Relaxed crystal structures

YTi4N6 (C2/m), relaxed in r2SCAN:
{"group": "C2/m", "cell": {"a": 5.32, "b": 9.389, "c": 5.256, "beta": 111.08}, "sites": [["Y", "2c", 0, 0, 0.5], ["Ti", "4g", 0, 0.1751, 0], ["Ti", "4h", 0, 0.341, 0.5], ["N", "4i", 0.2608, 0, 0.2497], ["N", "8j", 0.2566, 0.3099, 0.2514]]}

TiN (Fm-3m), relaxed in PBEsol:
{"group": "Fm-3m", "cell": {"a": 4.204}, "sites": [["Ti", "4a", 0, 0, 0], ["N", "4b", 0.5, 0.5, 0.5]]}
